Relaxed point defects in In3AlO6 (R-3)

Each is one defect in a periodic cell, named by the atoms that it adds and removes. Nearby atoms may have rearranged, and its site needn't be the most stable one. Unless it was free, the lattice is the bulk crystal's, which may come from another functional.

One interstitial Cu atom (Al8CuIn24O48, charge +1), loosely relaxed in r2SCAN:
81
Lattice="0 0 -10.4599 -8.8503 5.1097 -3.4867 8.8503 5.1097 -3.4867" pbc="T T T"
O 0.581 8.825 -16.232
In -1.479 8.371 -15.333
O 2.816 7.851 -14.675
O 3.756 4.064 -13.206
O -0.986 8.885 -13.193
O 0.578 3.716 -12.768
O -1.483 5.321 -12.78
O 0.93 6.325 -12.781
O 7.352 5.308 -12.747
In -3.575 5.637 -12.646
In 5.225 5.613 -12.607
In 2.263 7.986 -12.614
In -1.367 3.393 -11.804
In -6.501 4.753 -11.846
In 2.173 4.794 -11.775
In -0.795 7.142 -11.763
O -5.319 6.475 -11.656
O 3.502 6.468 -11.62
O -2.906 7.468 -11.621
O 2.779 2.741 -11.17
O -3.447 3.892 -11.205
O 5.394 3.86 -11.188
O 0.668 8.708 -11.146
Al 0.002 0.002 -10.447
O -0.987 3.849 -9.764
O -7.192 4.922 -9.707
O 1.643 4.938 -9.719
O -0.648 6.645 -9.713
O 0.921 1.2 -9.257
O -3.862 6.275 -9.295
O 5.014 6.257 -9.295
O 2.93 7.865 -9.281
In -3.09 4.305 -9.159
In 2.25 2.891 -9.119
In 5.787 4.272 -9.127
In 0.82 8.173 -9.092
Al 0.008 5.145 -8.717
Al -8.849 5.109 -8.514
In -0.861 2.211 -8.36
In 3.068 5.944 -8.289
In -5.782 5.96 -8.277
In -2.252 7.339 -8.318
O -2.943 2.375 -8.169
O -5.009 3.969 -8.132
O 3.853 3.956 -8.136
O -0.927 9.019 -8.11
O 0.647 3.621 -7.701
O -1.643 5.289 -7.718
O 7.208 5.292 -7.659
O 0.986 6.445 -7.684
Cu 0.007 0.004 -7.498
Al -4.429 2.556 -6.971
Al 4.43 2.562 -6.972
O -2.834 7.442 -6.277
O -0.662 1.528 -6.22
O -5.426 6.337 -6.226
O 3.457 6.332 -6.233
O 2.914 2.753 -5.808
O -3.499 3.738 -5.808
O 5.349 3.753 -5.796
In -2.178 5.393 -5.672
In 0.81 3.075 -5.64
In 6.669 5.427 -5.605
In 1.381 6.829 -5.634
Al 4.455 7.643 -5.231
In -2.267 2.232 -4.789
In -5.226 4.601 -4.83
In 3.617 4.595 -4.803
O -0.581 6.484 -4.682
O -0.927 3.898 -4.647
O -7.342 4.908 -4.623
O 1.502 4.91 -4.648
O 0.981 1.336 -4.173
O 5.09 6.146 -4.198
O -3.754 6.152 -4.232
Al 0.006 5.107 -3.485
O -5.022 4.044 -2.79
O -2.769 2.353 -2.74
In 1.367 1.735 -2.119
Al 4.395 2.544 -1.744
O -0.574 1.408 -1.136

One interstitial Cu atom (Al8CuIn24O48, charge +3, atomic moments summing to 1.9 μB), loosely relaxed in r2SCAN:
81
Lattice="0 0 -10.4599 -8.8503 5.1097 -3.4867 8.8503 5.1097 -3.4867" pbc="T T T"
Al -0.007 10.211 -17.378
O 0.548 8.87 -16.047
In -1.589 8.241 -15.351
O 2.832 7.827 -14.682
Cu -0.007 10.209 -14.585
O -0.956 8.981 -13.336
O 3.721 4.044 -13.195
O 0.556 3.682 -12.79
O -1.484 5.302 -12.817
O 0.904 6.306 -12.809
In -3.552 5.636 -12.694
O 7.404 5.291 -12.56
In 5.185 5.597 -12.582
In 2.237 7.946 -12.636
Al -0.006 10.214 -12.015
In -6.361 4.718 -11.863
In -1.376 3.387 -11.816
In 2.14 4.775 -11.771
In -0.786 7.095 -11.756
O -5.291 6.484 -11.699
O -2.866 7.49 -11.681
O 3.47 6.462 -11.623
O 5.359 3.835 -11.197
O -3.462 3.89 -11.236
O 0.636 8.695 -11.191
O 2.723 2.709 -11.145
Al 4.381 7.673 -10.485
O -0.99 3.899 -9.803
O -7.32 4.894 -9.848
O 1.638 4.956 -9.708
O -0.647 6.679 -9.701
O -3.869 6.278 -9.331
O 5.004 6.264 -9.322
O 2.905 7.878 -9.303
In -3.123 4.319 -9.207
In 5.76 4.289 -9.151
O 0.876 1.141 -9.073
In 2.25 2.911 -9.096
In 0.809 8.191 -9.094
Al 0.009 5.182 -8.722
In -0.923 2.345 -8.376
In -5.768 5.986 -8.268
In 3.061 5.96 -8.285
In -2.263 7.329 -8.33
O -2.988 2.389 -8.212
O -5.072 3.986 -8.194
O 3.857 3.964 -8.137
O -0.938 9.012 -8.028
O 0.638 3.641 -7.711
O -1.656 5.27 -7.75
O 7.207 5.304 -7.704
O 0.98 6.488 -7.659
Al 4.451 2.569 -6.999
O -0.597 1.425 -6.36
O -2.899 7.407 -6.317
O -5.479 6.315 -6.213
O 3.469 6.305 -6.221
O 2.919 2.734 -5.836
O -3.521 3.724 -5.845
O 5.366 3.745 -5.817
In 0.831 3.069 -5.665
In -2.197 5.348 -5.72
In 6.685 5.404 -5.607
In 1.392 6.796 -5.609
Al 4.48 7.601 -5.234
In -2.32 2.226 -4.781
In -5.234 4.589 -4.843
In 3.627 4.57 -4.798
O -0.934 3.827 -4.707
O 1.5 4.878 -4.65
O -0.594 6.431 -4.725
O -7.354 4.896 -4.542
O -3.754 6.144 -4.263
O 0.986 1.309 -4.217
O 5.124 6.106 -4.172
Al -0.004 5.063 -3.512
O -4.984 3.999 -2.829
O -2.748 2.312 -2.726
In 1.334 1.71 -2.12
Al 4.34 2.521 -1.748
O -0.581 1.397 -1.055

One interstitial Cu atom (Al8CuIn24O48, charge +2, atomic moments summing to 1 μB), loosely relaxed in r2SCAN:
81
Lattice="0 0 -10.4599 -8.8503 5.1097 -3.4867 8.8503 5.1097 -3.4867" pbc="T T T"
O 0.588 8.842 -16.139
In -1.53 8.282 -15.3
O 2.842 7.852 -14.676
O 5.13 6.128 -14.626
Al -8.832 5.115 -13.89
O 3.754 4.063 -13.198
O -1 8.901 -13.226
O 0.575 3.699 -12.775
O -1.474 5.316 -12.792
O 0.922 6.316 -12.789
In -3.551 5.648 -12.666
In 5.234 5.606 -12.573
In 2.235 7.976 -12.64
O 7.441 5.299 -12.545
In -6.425 4.735 -11.893
In -1.362 3.388 -11.805
In 2.167 4.789 -11.774
In -0.79 7.14 -11.763
O -5.297 6.472 -11.667
O 3.495 6.476 -11.635
O -2.891 7.476 -11.628
O 2.762 2.732 -11.163
O 5.377 3.847 -11.186
O -3.443 3.896 -11.22
O 0.663 8.715 -11.164
Al 4.401 7.676 -10.479
O -0.979 3.889 -9.779
O -7.345 4.915 -9.842
O 1.651 4.957 -9.716
O -0.645 6.679 -9.703
O -3.869 6.282 -9.292
O 5.01 6.262 -9.313
O 2.923 7.878 -9.295
O 0.924 1.209 -9.19
In -3.11 4.322 -9.188
In 2.256 2.9 -9.111
In 5.775 4.278 -9.128
In 0.816 8.2 -9.087
Al 0.021 5.183 -8.72
Al 8.82 5.105 -8.512
In -0.867 2.319 -8.35
In -5.795 5.974 -8.275
In 3.072 5.959 -8.286
In -2.249 7.347 -8.313
O -2.955 2.4 -8.193
O -5.061 3.986 -8.182
O 3.854 3.96 -8.127
O -0.93 9.03 -8.038
O 0.656 3.664 -7.692
O -1.644 5.288 -7.735
O 7.2 5.298 -7.66
O 0.995 6.482 -7.675
Cu -0.009 0.008 -7.567
Al 4.438 2.564 -6.975
O -0.647 1.498 -6.272
O -2.849 7.433 -6.282
O -5.445 6.333 -6.224
O 3.478 6.32 -6.22
O 2.911 2.742 -5.813
O -3.507 3.735 -5.836
O 5.357 3.751 -5.795
In -2.177 5.363 -5.699
In 0.815 3.067 -5.645
In 6.69 5.418 -5.591
In 1.395 6.825 -5.622
Al 4.483 7.623 -5.226
In -2.285 2.223 -4.791
In -5.226 4.601 -4.844
In 3.63 4.587 -4.793
O -0.928 3.864 -4.662
O -0.577 6.446 -4.702
O -7.34 4.905 -4.577
O 1.509 4.898 -4.648
O 0.982 1.304 -4.188
O -3.746 6.151 -4.247
Al 0.009 5.084 -3.492
O -4.984 4.02 -2.817
O -2.749 2.335 -2.73
In 1.352 1.72 -2.11
Al 4.373 2.537 -1.747
O -0.575 1.404 -1.072

One interstitial P atom (Al8In24O48P, charge -1), loosely relaxed in r2SCAN:
81
Lattice="0 0 -10.4599 -8.8503 5.1097 -3.4867 8.8503 5.1097 -3.4867" pbc="T T T"
O 0.581 8.833 -16.28
In -1.372 8.511 -15.29
O -3.779 6.155 -14.657
O 2.756 7.862 -14.665
O 5.012 6.18 -14.647
Al 0.015 5.152 -13.913
O -5.115 4.099 -13.187
O 3.765 4.062 -13.215
O -0.867 8.552 -13.189
O 7.268 5.193 -13.108
O 0.976 6.279 -12.753
O 0.589 3.726 -12.742
O -1.509 5.338 -12.741
In 5.247 5.594 -12.601
In -3.64 5.662 -12.598
In 2.318 7.943 -12.589
Al -4.475 2.587 -12.153
Al 0.138 10.078 -11.985
In -1.384 3.413 -11.842
In 2.204 4.778 -11.771
In -6.734 4.83 -11.733
In -0.799 7.078 -11.722
O 3.523 6.45 -11.574
O -5.366 6.487 -11.587
O -2.924 7.489 -11.592
O 2.809 2.746 -11.19
O 5.402 3.842 -11.204
O -3.467 3.925 -11.171
O 0.745 8.623 -11.116
O -0.965 3.85 -9.807
O 1.668 4.95 -9.735
O -0.641 6.58 -9.702
O -7.064 4.851 -9.628
O 1.018 1.181 -9.481
O -3.842 6.292 -9.278
In 5.919 4.341 -9.162
O 4.973 6.323 -9.206
O 2.938 7.863 -9.249
In 2.313 2.89 -9.141
In -3.075 4.303 -9.123
In 0.856 8.097 -9.103
In -0.785 2.084 -8.696
Al 0.034 5.094 -8.708
O -2.967 2.362 -8.283
In 3.077 5.929 -8.28
In -5.763 5.974 -8.294
In -2.23 7.328 -8.282
O 3.911 3.976 -8.155
O -0.869 8.96 -8.225
O -4.974 3.975 -8.075
O 0.734 3.572 -7.782
O -1.616 5.269 -7.698
O 0.989 6.397 -7.674
O 7.282 5.318 -7.558
Al 0.032 10.165 -7.061
Al 4.438 2.599 -6.964
Al -4.389 2.569 -6.948
P -0.984 0.748 -6.726
O -1.16 2.402 -6.321
O -5.419 6.367 -6.245
O 3.43 6.358 -6.228
O -2.79 7.431 -6.248
O 2.899 2.786 -5.81
O -3.536 3.803 -5.767
In 0.75 3.136 -5.668
O 5.337 3.757 -5.74
In -2.15 5.408 -5.627
In 1.37 6.851 -5.635
In 6.648 5.421 -5.537
Al -4.415 7.655 -5.23
In -5.252 4.622 -4.793
In 3.594 4.612 -4.795
O -7.355 4.899 -4.746
O 1.488 4.913 -4.656
O -0.551 6.519 -4.689
In -2.368 2.312 -4.633
O -0.96 3.98 -4.462
O 0.97 1.37 -4.252
O -2.844 2.383 -2.652
In 1.37 1.752 -2.168
O -0.568 1.427 -1.196

One interstitial P atom (Al8In24O48P, charge +1), loosely relaxed in r2SCAN:
81
Lattice="0 0 -10.4599 -8.8503 5.1097 -3.4867 8.8503 5.1097 -3.4867" pbc="T T T"
O 0.548 8.835 -16.312
In -1.551 8.638 -15.766
O -0.593 6.826 -14.817
O 2.84 7.864 -14.679
Al 0.048 4.952 -13.813
O -0.976 9.277 -13.704
P -0.139 7.885 -13.552
O 7.299 5.475 -12.938
O 0.574 3.582 -12.73
O -1.522 5.141 -12.738
In 5.155 5.701 -12.656
O 1.021 6.048 -12.671
In -3.633 5.565 -12.62
In 2.228 7.973 -12.605
In -1.381 3.27 -11.734
In 2.244 4.698 -11.72
In -6.701 4.781 -11.74
O -2.971 7.445 -11.668
O -5.36 6.438 -11.633
O 3.488 6.469 -11.6
In -0.905 6.868 -11.57
O 5.391 3.874 -11.269
O 2.818 2.685 -11.153
O -3.438 3.822 -11.18
O 0.677 8.819 -11.156
Al 4.41 7.648 -10.442
O -0.989 3.774 -9.695
O 1.638 4.894 -9.687
O -7.181 5.078 -9.699
O -0.634 6.573 -9.606
O 0.908 1.196 -9.283
O -3.844 6.231 -9.329
O 4.997 6.236 -9.292
O 2.91 7.842 -9.272
In 5.784 4.247 -9.203
In 2.248 2.851 -9.104
In -3.073 4.237 -9.122
In 0.814 8.183 -9.125
Al 0.02 5.063 -8.633
In -0.813 2.044 -8.258
In 3.057 5.917 -8.294
In -5.77 5.951 -8.302
In -2.275 7.291 -8.345
O 3.86 3.94 -8.164
O -2.927 2.341 -8.106
O -5.006 3.942 -8.136
O -0.949 8.969 -8.092
O 7.227 5.22 -7.79
O 0.674 3.577 -7.681
O -1.639 5.266 -7.642
O 0.978 6.424 -7.648
Al 4.411 2.55 -6.999
O -2.859 7.379 -6.314
O -0.654 1.621 -6.179
O -5.391 6.298 -6.239
O 3.454 6.317 -6.249
O 2.943 2.786 -5.799
O -3.518 3.716 -5.783
O 5.363 3.721 -5.825
In 6.678 5.371 -5.704
In 0.829 3.125 -5.638
In -2.231 5.391 -5.617
In 1.434 6.886 -5.634
Al 0.077 0.147 -5.154
Al -4.461 7.63 -5.228
Al 4.439 7.642 -5.243
In -2.257 2.224 -4.817
In -5.236 4.566 -4.799
In 3.609 4.598 -4.819
O -7.336 4.896 -4.652
O 1.444 4.972 -4.657
O -0.937 4.025 -4.646
O 0.993 1.429 -4.198
O -3.746 6.133 -4.217
O 5.074 6.127 -4.249
O -2.782 2.3 -2.782
O -5.086 4.043 -2.76
O 3.764 4.031 -2.779
In 1.404 1.684 -2.161
O -0.564 1.328 -1.254
Al 0.032 0.049 -0.045

One interstitial P atom (Al8In24O48P, charge +3), relaxed in r2SCAN:
81
Lattice="0 0 -10.4599 -8.8503 5.1097 -3.4867 8.8503 5.1097 -3.4867" pbc="T T T"
Al -4.397 7.673 -15.685
In -1.399 8.444 -15.563
O 2.73 7.975 -14.7
O 5.01 6.199 -14.648
O 3.782 4.078 -13.195
O -0.85 9.072 -13.239
O 7.314 5.329 -12.949
O 0.59 3.751 -12.76
O -1.497 5.308 -12.819
O 0.913 6.352 -12.783
In -3.6 5.641 -12.667
In 5.22 5.629 -12.62
In 2.275 7.955 -12.636
Al -4.447 2.579 -12.199
In -6.624 4.785 -12.092
In -1.385 3.39 -11.848
In 2.181 4.806 -11.763
O -5.354 6.448 -11.656
In -0.789 7.027 -11.697
O -2.862 7.503 -11.669
O 3.507 6.479 -11.622
O 2.863 2.786 -11.161
O -3.464 3.917 -11.225
O 5.532 3.867 -11.213
O 0.658 8.634 -11.078
P -8.824 5.106 -10.459
Al 4.427 7.661 -10.47
O -0.988 3.836 -9.816
O -7.422 4.943 -9.692
O 1.64 4.913 -9.71
O -0.641 6.591 -9.687
O 0.958 1.235 -9.489
O -3.852 6.273 -9.333
O 5.042 6.253 -9.296
O 2.948 7.834 -9.275
In -3.087 4.287 -9.18
In 5.757 4.274 -9.153
In 2.265 2.891 -9.135
In 0.846 8.085 -9.014
Al -0.009 5.084 -8.712
In -0.834 2.106 -8.589
In -2.247 7.33 -8.361
In 3.07 5.93 -8.275
O -2.91 2.366 -8.17
O -5.065 3.991 -8.178
In -5.696 6.024 -8.214
O -0.941 9.015 -8.219
O 3.859 3.945 -8.138
Al -8.837 5.107 -7.976
O 0.588 3.502 -7.728
O -1.663 5.263 -7.736
O 0.979 6.347 -7.673
O 7.161 5.328 -7.609
Al 4.418 2.557 -6.985
O -0.559 1.321 -6.279
O -2.824 7.45 -6.329
O 3.43 6.347 -6.22
O -5.39 6.375 -6.205
O 0.578 8.769 -6.007
O 2.894 2.729 -5.81
O -3.506 3.75 -5.845
O 5.307 3.751 -5.794
In 0.824 3.105 -5.666
In -2.169 5.406 -5.694
In 1.367 6.814 -5.646
In 6.576 5.444 -5.545
In -5.226 4.614 -4.878
In 3.601 4.599 -4.788
In -2.366 2.279 -4.73
O -0.922 3.837 -4.696
O -7.338 4.908 -4.734
O -0.592 6.515 -4.683
O 1.488 4.907 -4.647
O -3.729 6.15 -4.252
O 1.03 1.373 -4.108
Al 0.003 5.115 -3.496
O -5.041 4.051 -2.844
O -2.827 2.368 -2.722
In 1.423 1.806 -2.045
O -0.586 1.415 -1.244
Al -0.005 0.003 -0.133

One interstitial P atom (Al8In24O48P, charge +5), loosely relaxed in r2SCAN:
81
Lattice="0 0 -10.4599 -8.8503 5.1097 -3.4867 8.8503 5.1097 -3.4867" pbc="T T T"
O 0.482 8.969 -15.801
In -1.659 8.158 -15.364
O 2.849 7.816 -14.69
O 5.165 6.087 -14.593
O -0.873 9.181 -13.609
O 3.697 4.047 -13.175
O 0.549 3.655 -12.802
O -1.473 5.271 -12.845
O 0.896 6.286 -12.826
In -3.515 5.669 -12.731
In 2.213 7.933 -12.665
In 5.166 5.608 -12.546
O 7.522 5.319 -12.312
In -6.233 4.704 -11.884
In -1.37 3.379 -11.81
In 2.124 4.77 -11.759
O -5.245 6.513 -11.728
In -0.76 6.999 -11.704
O -2.792 7.542 -11.741
O 3.447 6.485 -11.623
O -0.571 1.405 -11.417
O -3.474 3.907 -11.256
O 0.599 8.688 -11.268
O 5.344 3.845 -11.201
O 2.688 2.704 -11.106
Al 4.347 7.707 -10.507
Al 0 0.002 -10.346
O -7.506 4.876 -10.129
O -0.974 3.975 -9.836
O 1.656 4.998 -9.69
O -0.613 6.727 -9.658
O -3.829 6.311 -9.358
O 4.995 6.303 -9.339
O 2.888 7.919 -9.315
In -3.151 4.343 -9.244
In 5.762 4.339 -9.177
In 2.273 2.945 -9.06
In 0.818 8.238 -9.079
O 0.841 1.048 -8.829
Al 0.04 5.23 -8.702
Al 8.848 5.11 -8.531
In -0.958 2.472 -8.396
O -5.135 4.032 -8.254
In 3.068 5.998 -8.272
In -2.241 7.347 -8.324
O -3.017 2.424 -8.241
In -5.683 6.063 -8.218
O 3.891 3.994 -8.136
O -0.929 9.027 -7.932
O -1.647 5.261 -7.769
O 7.222 5.358 -7.779
O 0.657 3.672 -7.717
P 0.001 0.003 -7.634
O 0.997 6.54 -7.621
Al 4.498 2.603 -7.02
O -0.464 1.283 -6.639
O -2.951 7.394 -6.349
O -5.518 6.329 -6.171
O 3.5 6.289 -6.203
O 2.958 2.743 -5.853
O -3.55 3.752 -5.872
O 5.411 3.76 -5.829
In -2.184 5.322 -5.757
In 0.873 3.061 -5.692
In 6.723 5.394 -5.591
In 1.413 6.78 -5.574
Al 4.507 7.571 -5.215
O -0.924 3.759 -4.767
In -5.24 4.609 -4.838
In 3.659 4.565 -4.785
O -0.587 6.397 -4.754
In -2.411 2.271 -4.731
O 1.513 4.854 -4.65
O -7.35 4.904 -4.444
O 1.026 1.285 -4.293
O -3.731 6.165 -4.284
Al 0.004 5.023 -3.533
O -4.923 3.968 -2.864
O -2.72 2.279 -2.685
In 1.308 1.702 -2.105
Al 4.303 2.532 -1.728

One interstitial P atom (Al8In24O48P, atomic moments summing to 0.6 μB), loosely relaxed in r2SCAN:
81
Lattice="0 0 -10.4599 -8.8503 5.1097 -3.4867 8.8503 5.1097 -3.4867" pbc="T T T"
O 0.575 8.837 -16.272
Al -4.415 7.666 -15.682
In -1.381 8.507 -15.304
O -3.772 6.162 -14.662
O 5.023 6.178 -14.662
O 2.764 7.865 -14.669
Al 0.015 5.16 -13.918
O -5.108 4.092 -13.202
O 3.765 4.063 -13.208
O -0.991 8.618 -13.167
O 7.27 5.22 -13.077
O -1.513 5.339 -12.764
O 0.957 6.302 -12.753
O 0.591 3.735 -12.749
In -3.645 5.648 -12.605
In 5.23 5.598 -12.622
In 2.319 7.947 -12.595
Al -4.467 2.582 -12.166
In -1.383 3.418 -11.856
Al 0.132 10.082 -11.894
In 2.194 4.788 -11.766
In -6.71 4.814 -11.747
In -0.809 7.075 -11.723
O -5.379 6.479 -11.589
O 3.522 6.453 -11.584
O -2.941 7.445 -11.561
O 2.814 2.753 -11.177
O -3.466 3.918 -11.181
O 5.42 3.88 -11.184
O 0.737 8.61 -11.103
O -0.973 3.878 -9.825
O 1.672 4.953 -9.727
O -0.644 6.591 -9.697
O -7.1 4.853 -9.628
O 0.988 1.183 -9.448
O -3.861 6.288 -9.256
O 5.044 6.27 -9.257
O 2.966 7.844 -9.246
In 2.29 2.886 -9.133
In -3.084 4.311 -9.132
In 5.847 4.257 -9.109
In 0.864 8.091 -9.085
In -0.825 2.104 -8.753
Al 0.029 5.105 -8.708
O -2.95 2.355 -8.286
In 3.092 5.928 -8.288
In -5.775 5.966 -8.277
In -2.233 7.333 -8.285
O -0.875 8.973 -8.221
O -4.977 3.967 -8.081
O 3.891 3.962 -8.132
O 0.708 3.566 -7.781
O -1.623 5.272 -7.699
O 0.993 6.398 -7.672
O 7.253 5.309 -7.605
Al 0.027 10.165 -7.056
Al -4.38 2.556 -6.962
Al 4.418 2.572 -6.942
P -0.799 0.761 -6.73
O -1.112 2.334 -6.361
O -5.418 6.364 -6.234
O 3.439 6.357 -6.239
O -2.792 7.452 -6.244
O 2.892 2.78 -5.794
O -3.515 3.782 -5.778
O 5.338 3.756 -5.753
In 0.781 3.179 -5.661
In -2.154 5.423 -5.633
In 6.651 5.423 -5.552
In 1.376 6.859 -5.64
In -5.24 4.618 -4.805
In 3.605 4.613 -4.796
In -2.355 2.321 -4.651
O -7.349 4.895 -4.732
O -0.552 6.529 -4.683
O 1.503 4.936 -4.644
O -0.939 3.973 -4.507
O 0.959 1.375 -4.223
O -2.831 2.378 -2.67
In 1.378 1.76 -2.144
O -0.57 1.43 -1.19

One interstitial P atom (Al8In24O48P, charge +2, atomic moments summing to 0.7 μB), loosely relaxed in r2SCAN:
81
Lattice="0 0 -10.4599 -8.8503 5.1097 -3.4867 8.8503 5.1097 -3.4867" pbc="T T T"
O 0.539 8.825 -16.277
In -1.6 8.642 -15.883
O -0.651 6.844 -14.83
O 2.825 7.856 -14.652
Al 0.048 4.954 -13.817
P -0.151 7.918 -13.707
O -1.011 9.238 -13.74
O -5.091 4.041 -13.202
O 7.308 5.499 -12.936
O 0.588 3.609 -12.726
O -1.487 5.204 -12.725
In 5.152 5.714 -12.655
O 0.988 6.116 -12.652
In -3.608 5.574 -12.621
In 2.265 7.973 -12.571
In -1.371 3.288 -11.735
In 2.233 4.707 -11.718
In -6.672 4.788 -11.74
O -2.882 7.464 -11.686
O -5.328 6.447 -11.631
O 3.483 6.468 -11.591
In -0.826 6.898 -11.55
O 5.392 3.878 -11.294
O 2.81 2.688 -11.152
O -3.427 3.832 -11.187
O 0.567 8.71 -11.189
Al 0.042 0.067 -10.493
Al -4.418 7.662 -10.487
Al 4.416 7.652 -10.43
O -0.98 3.766 -9.695
O 1.643 4.894 -9.685
O -7.201 4.983 -9.673
O -0.628 6.57 -9.589
O 0.926 1.188 -9.266
O -3.844 6.227 -9.347
O 4.996 6.238 -9.291
O 2.898 7.846 -9.279
In 5.756 4.253 -9.219
In 2.252 2.851 -9.102
In -3.064 4.235 -9.129
In 0.805 8.169 -9.086
Al 0.022 5.054 -8.632
In -2.279 7.278 -8.364
In 3.063 5.914 -8.3
In -5.76 5.959 -8.296
In -0.811 2.049 -8.248
O 3.871 3.93 -8.165
O -2.932 2.345 -8.1
O -4.998 3.952 -8.119
O -0.964 8.963 -8.043
O 7.22 5.216 -7.795
O 0.679 3.574 -7.674
O -1.641 5.256 -7.647
O 0.986 6.415 -7.646
O 3.471 6.317 -6.25
O -2.901 7.355 -6.339
O -0.64 1.602 -6.172
O -5.407 6.291 -6.228
O 2.937 2.78 -5.797
O -3.526 3.703 -5.762
O 5.367 3.72 -5.826
In 6.681 5.374 -5.694
In 1.469 6.888 -5.664
In 0.826 3.13 -5.63
In -2.256 5.373 -5.637
Al -4.477 7.627 -5.229
Al 4.449 7.644 -5.235
Al 0.063 0.141 -5.133
In -2.253 2.219 -4.809
In -5.247 4.563 -4.785
In 3.612 4.592 -4.816
O -0.939 4.033 -4.644
O -7.348 4.882 -4.648
O 1.438 5 -4.644
O 1.005 1.399 -4.189
O -3.747 6.129 -4.216
O 5.076 6.127 -4.248
O -2.765 2.312 -2.772
O 3.741 4.044 -2.774
In 1.405 1.692 -2.153
O -0.551 1.338 -1.258

One interstitial P atom (Al8In24O48P, charge +4, atomic moments summing to 0.7 μB), loosely relaxed in r2SCAN:
81
Lattice="0 0 -10.4599 -8.8503 5.1097 -3.4867 8.8503 5.1097 -3.4867" pbc="T T T"
O 0.484 8.97 -15.802
In -1.659 8.16 -15.377
O 2.851 7.818 -14.693
O 5.162 6.088 -14.596
O -0.873 9.179 -13.612
O 3.694 4.045 -13.177
O 0.548 3.655 -12.803
O -1.473 5.272 -12.845
O 0.898 6.285 -12.829
In -3.515 5.67 -12.729
In 2.215 7.936 -12.667
In 5.166 5.607 -12.547
O 7.525 5.32 -12.316
In -6.235 4.704 -11.893
In -1.369 3.381 -11.811
In 2.122 4.77 -11.76
O -5.245 6.513 -11.724
In -0.76 7.002 -11.705
O -2.797 7.539 -11.734
O 3.447 6.485 -11.621
O -0.57 1.407 -11.404
O -3.474 3.904 -11.254
O 0.601 8.691 -11.269
O 5.343 3.842 -11.203
O 2.69 2.706 -11.109
Al 4.349 7.707 -10.506
Al -0.001 0.002 -10.34
O -7.507 4.876 -10.127
O -0.973 3.984 -9.839
O 1.655 5.001 -9.691
O -0.614 6.73 -9.656
O -3.828 6.311 -9.358
O 4.993 6.302 -9.341
O 2.89 7.92 -9.315
In -3.152 4.343 -9.242
In 5.764 4.335 -9.179
In 2.272 2.944 -9.061
In 0.817 8.243 -9.078
O 0.844 1.047 -8.831
Al 0.04 5.232 -8.703
In -0.956 2.47 -8.407
In 3.069 5.998 -8.273
In -2.243 7.347 -8.324
O -3.017 2.422 -8.238
O -5.131 4.03 -8.247
In -5.683 6.062 -8.217
O 3.891 3.993 -8.135
O -0.933 9.026 -7.917
O -1.644 5.263 -7.767
O 7.225 5.356 -7.781
O 0.655 3.675 -7.718
P 0.002 0.002 -7.632
O 0.997 6.539 -7.623
Al 4.498 2.602 -7.019
O -0.464 1.282 -6.642
O -2.962 7.39 -6.351
O -5.52 6.326 -6.169
O 3.503 6.287 -6.204
O 2.96 2.746 -5.854
O -3.55 3.752 -5.873
O 5.413 3.76 -5.83
In -2.184 5.321 -5.755
In 0.871 3.061 -5.694
In 6.729 5.393 -5.59
In 1.412 6.781 -5.576
Al 4.509 7.57 -5.216
Al -0.001 0.001 -5.045
O -0.924 3.764 -4.76
In -5.24 4.607 -4.837
In 3.659 4.564 -4.786
O -0.588 6.398 -4.752
In -2.408 2.269 -4.732
O 1.511 4.854 -4.65
O -7.35 4.901 -4.432
O 1.024 1.287 -4.296
O -3.734 6.168 -4.28
Al 0.003 5.025 -3.534
O -4.916 3.962 -2.865
O -2.718 2.278 -2.683
In 1.304 1.698 -2.105
Al 4.3 2.532 -1.729

One interstitial Ni atom (Al8In24NiO48, charge +2, atomic moments summing to 1.9 μB), loosely relaxed in r2SCAN:
81
Lattice="0 0 -10.4599 -8.8503 5.1097 -3.4867 8.8503 5.1097 -3.4867" pbc="T T T"
O 0.564 8.865 -16.089
In -1.554 8.284 -15.341
O 2.84 7.837 -14.683
O -0.961 8.955 -13.294
O 3.74 4.057 -13.207
O 0.569 3.7 -12.79
O -1.477 5.319 -12.809
O 0.919 6.32 -12.808
In -3.554 5.643 -12.683
O 7.393 5.3 -12.603
In 5.213 5.607 -12.597
In 2.249 7.972 -12.636
In -6.398 4.735 -11.854
In -1.365 3.396 -11.818
In 2.158 4.789 -11.78
In -0.784 7.135 -11.775
O -5.293 6.487 -11.689
O -2.878 7.488 -11.663
O 3.489 6.47 -11.632
O 2.742 2.723 -11.163
O 5.366 3.843 -11.197
O -3.447 3.896 -11.232
O 0.655 8.71 -11.181
Al 4.399 7.676 -10.483
Al -0.001 0.002 -10.405
O -0.985 3.891 -9.795
O -7.275 4.912 -9.807
O 1.643 4.955 -9.72
O -0.646 6.679 -9.715
O -3.867 6.283 -9.322
O 5.013 6.266 -9.321
O 2.917 7.879 -9.302
In -3.109 4.322 -9.196
O 0.891 1.169 -9.117
In 2.247 2.904 -9.111
In 5.779 4.287 -9.15
In 0.814 8.198 -9.101
Al 0.012 5.182 -8.729
In -0.9 2.316 -8.368
In -5.785 5.975 -8.288
In 3.066 5.959 -8.294
In -2.258 7.341 -8.331
O -2.97 2.396 -8.203
O -5.045 3.986 -8.176
O 3.858 3.966 -8.146
O -0.93 9.022 -8.052
O 0.644 3.653 -7.711
O -1.65 5.287 -7.745
O 7.215 5.3 -7.695
O 0.986 6.485 -7.677
Ni -0.001 0.001 -7.608
Al 4.446 2.574 -6.996
O -0.615 1.466 -6.321
O -2.875 7.423 -6.308
O -5.46 6.324 -6.228
O 3.468 6.323 -6.234
O 2.918 2.748 -5.834
O -3.507 3.732 -5.836
O 5.364 3.756 -5.817
In 0.822 3.074 -5.663
In -2.187 5.368 -5.71
In 6.691 5.418 -5.615
In 1.39 6.824 -5.625
Al 4.48 7.621 -5.242
Al 0.002 0.002 -5.068
In -2.28 2.224 -4.802
In -5.228 4.596 -4.844
In 3.626 4.587 -4.807
O -0.927 3.86 -4.689
O 1.505 4.899 -4.66
O -0.587 6.452 -4.717
O -7.347 4.905 -4.565
O -3.753 6.149 -4.259
O 0.982 1.324 -4.208
O 5.122 6.125 -4.19
Al 0.004 5.084 -3.51
O -4.991 4.021 -2.82
O -2.745 2.332 -2.743
In 1.345 1.718 -2.127
Al 4.358 2.531 -1.755
O -0.574 1.407 -1.079
